Relaxed crystal structures

Ta3SeI4Br3 (P63mc), relaxed in r2SCAN+rVV10:
{"group": "P6_3mc", "cell": {"a": 7.433, "c": 13.3}, "sites": [["Ta", "6c", 0.204, 0.796, 0.25], ["Se", "2b", "1/3", "2/3", 0.393], ["I", "6c", 0.8307, 0.1693, 0.3663], ["Br", "6c", 0.4977, 0.5023, 0.1235], ["I", "2a", 0, 0, 0.1363]]}

LiTaO2 (P63/mmc), relaxed in r2SCAN+rVV10:
{"group": "P6_3/mmc", "cell": {"a": 2.884, "c": 10.422}, "sites": [["Li", "2a", 0, 0, 0], ["Ta", "2d", "1/3", "2/3", 0.75], ["O", "4f", "1/3", "2/3", 0.122]]}

LiTaS2 (P63/mmc), relaxed in r2SCAN+rVV10:
{"group": "P6_3/mmc", "cell": {"a": 3.335, "c": 12.917}, "sites": [["Li", "2a", 0, 0, 0], ["Ta", "2d", "1/3", "2/3", 0.75], ["S", "4f", "1/3", "2/3", 0.1278]]}

LiTaO2 (P63/mmc), relaxed in r2SCAN+rVV10:
{"group": "P6_3/mmc", "cell": {"a": 2.866, "c": 10.794}, "sites": [["Li", "2a", 0, 0, 0], ["Ta", "2b", 0, 0, 0.25], ["O", "4f", "1/3", "2/3", 0.125]]}

Li2TaNbO4 (Pmma), relaxed in r2SCAN+rVV10:
{"group": "Pmma", "cell": {"a": 10.398, "b": 2.891, "c": 5.009}, "sites": [["Li", "2a", 0, 0, 0], ["Li", "2d", 0, 0.5, 0.5], ["Ta", "2e", 0.25, 0, 0.3352], ["Nb", "2f", 0.25, 0.5, 0.8317], ["O", "4i", 0.1221, 0, 0.6626], ["O", "4j", 0.1225, 0.5, 0.1707]]}

Li3Ta2VO6 (Cmcm), relaxed in r2SCAN:
{"group": "Cmcm", "cell": {"a": 8.533, "b": 4.927, "c": 10.346}, "sites": [["Li", "4a", 0, 0, 0], ["Li", "8e", 0.338, 0, 0], ["V", "4c", 0, 0.3335, 0.25], ["Ta", "8g", 0.3332, 0.3339, 0.25], ["O", "8f", 0, 0.6668, 0.1247], ["O", "16h", 0.3335, 0.6672, 0.1247]]}

Na2TaNbO4 (Pmma), relaxed in r2SCAN+rVV10:
{"group": "Pmma", "cell": {"a": 11.472, "b": 2.943, "c": 5.099}, "sites": [["Na", "2a", 0, 0, 0], ["Na", "2d", 0, 0.5, 0.5], ["Ta", "2e", 0.25, 0, 0.3354], ["Nb", "2f", 0.25, 0.5, 0.8314], ["O", "4i", 0.1358, 0, 0.6622], ["O", "4j", 0.1363, 0.5, 0.1711]]}

MgTaON (P63mc), relaxed in r2SCAN:
{"group": "P6_3mc", "cell": {"a": 2.964, "c": 10.607}, "sites": [["Mg", "2a", 0, 0, 0], ["Ta", "2b", "1/3", "2/3", 0.7398], ["N", "2b", "1/3", "2/3", 0.115], ["O", "2b", "1/3", "2/3", 0.375]]}

K2TaNbO4 (Pmma), relaxed in r2SCAN+rVV10:
{"group": "Pmma", "cell": {"a": 12.844, "b": 2.993, "c": 5.186}, "sites": [["K", "2a", 0, 0, 0], ["K", "2d", 0, 0.5, 0.5], ["Ta", "2e", 0.25, 0, 0.3357], ["Nb", "2f", 0.25, 0.5, 0.8311], ["O", "4i", 0.1497, 0, 0.6614], ["O", "4j", 0.1503, 0.5, 0.1719]]}

Li2TaNbO4 (Amm2), relaxed in r2SCAN+rVV10:
{"group": "Amm2", "cell": {"a": 10.397, "b": 8.676, "c": 5.009}, "sites": [["Li", "4c", 0.2501, 0, 0], ["Li", "8f", 0.2501, 0.3334, -0.0007], ["Nb", "2a", 0, 0, 0.333], ["Ta", "4d", 0, 0.3334, 0.333], ["Ta", "2b", 0.5, 0, 0.6662], ["Nb", "4e", 0.5, 0.3333, 0.6661], ["O", "4c", 0.1276, 0, 0.6719], ["O", "8f", 0.1279, 0.3305, 0.6635], ["O", "4c", 0.3722, 0, 0.3381], ["O", "8f", 0.3725, 0.3359, 0.3302]]}

Li2TaNbO4 (Pm), relaxed in r2SCAN+rVV10:
{"group": "Pm", "cell": {"a": 5.195, "b": 2.848, "c": 5.707, "beta": 112.17}, "sites": [["Ta", "1a", 0.03, 0, 0], ["Nb", "1b", 0.4601, 0.5, -0.004], ["Li", "1b", 0.0004, 0.5, 0.4718], ["Li", "1a", 0.475, 0, 0.5255], ["O", "1a", 0.7639, 0, 0.2123], ["O", "1a", 0.2157, 0, 0.7169], ["O", "1b", 0.2584, 0.5, 0.2799], ["O", "1b", 0.7324, 0.5, 0.7805]]}
